Relaxed point defects in InNbO4 (P2/c)

Each is one defect in a periodic cell, named by the atoms that it adds and removes. Nearby atoms may have rearranged, and its site needn't be the most stable one. Unless it was free, the lattice is the bulk crystal's, which may come from another functional.

One In vacancy (In15Nb16O64, net moment 1 μB), relaxed in r2SCAN:
95
Lattice="9.7154 -5.7981 0.0096 -19.4307 0 -0.0191 -9.5217 11.5962 -10.3155" pbc="T T T"
O -12.998 8.06 -10.023
O -8.102 8.087 -9.955
O -17.793 8.216 -10.037
O -22.644 8.111 -9.929
O -22.943 10.973 -9.877
O -27.673 10.877 -9.809
O -13.199 10.912 -9.822
O -18.052 10.958 -9.838
Nb -21.727 9.808 -9.176
Nb -16.838 9.737 -9.094
In -9.546 6.843 -9.039
In -4.646 6.817 -9.02
In -14.417 6.864 -9.025
Nb -26.524 9.738 -9.037
Nb -11.959 9.717 -9.04
O -10.674 5.013 -8.281
O -5.81 5.083 -8.263
O -1.078 4.978 -8.153
O -15.499 5.085 -8.233
O -15.852 8.055 -8.077
O -10.963 8.031 -8.047
O -6.022 8.08 -8.022
O -12.748 3.364 -7.473
O -19.681 7.697 -7.53
O -3.378 3.412 -7.426
O -17.855 3.549 -7.394
O -8.058 3.652 -7.357
O -22.902 6.488 -7.252
O -13.247 6.409 -7.247
O -8.418 6.527 -7.236
O -18.666 6.938 -7.198
Nb 2.577 1.865 -6.457
In -19.368 4.703 -6.462
In -14.385 4.706 -6.473
In -9.602 4.771 -6.454
In -4.69 4.765 -6.475
Nb -2.319 1.849 -6.44
Nb -7.043 2.105 -6.37
Nb -12.041 1.8 -6.266
O -5.963 0.711 -5.719
O 3.808 0.664 -5.673
O -1.066 0.661 -5.646
O -10.867 0.555 -5.517
O -10.966 3.433 -5.465
O -1.309 3.437 -5.452
O -15.791 3.477 -5.485
O -6.105 3.494 -5.452
O -17.928 2.307 -4.867
O -13.125 2.239 -4.818
O -8.269 2.329 -4.815
O -3.417 2.277 -4.839
O -13.287 5.048 -4.678
O -23.066 5.095 -4.667
O -18.148 5.11 -4.734
O -8.472 5.102 -4.654
In -14.586 1.019 -3.85
In -4.804 1.032 -3.874
In 0.087 1.082 -3.863
Nb -21.82 3.921 -3.86
Nb -16.9 3.915 -3.894
In -9.614 0.99 -3.842
Nb -11.997 3.946 -3.824
Nb -7.329 3.921 -3.759
O -10.825 -0.729 -3.071
O -5.959 -0.673 -3.116
O -1.071 -0.688 -3.064
O 3.691 -0.694 -3.086
O -15.906 2.338 -2.911
O -11.041 2.277 -2.926
O -6.236 2.301 -2.904
O -1.345 2.294 -2.896
O -13.181 -2.284 -2.281
O -8.281 -2.283 -2.294
O -3.387 -2.304 -2.262
O 1.386 -2.255 -2.182
O -18.231 0.713 -2.095
O -13.374 0.686 -2.105
O -8.496 0.702 -2.058
O -3.688 0.699 -2.088
Nb -2.405 -3.95 -1.292
Nb 7.345 -3.976 -1.266
In -9.667 -1.058 -1.298
In -14.597 -1.033 -1.338
In -4.793 -1.042 -1.312
Nb -7.3 -3.903 -1.229
Nb 2.485 -3.943 -1.237
In 0.028 -0.934 -1.137
O -1.266 0.619 -0.579
O -6.016 -5.107 -0.51
O -1.166 -5.145 -0.506
O 3.721 -5.121 -0.495
O -11.081 -2.307 -0.342
O -6.159 -2.274 -0.34
O -1.352 -2.342 -0.314
O 3.529 -2.341 -0.321
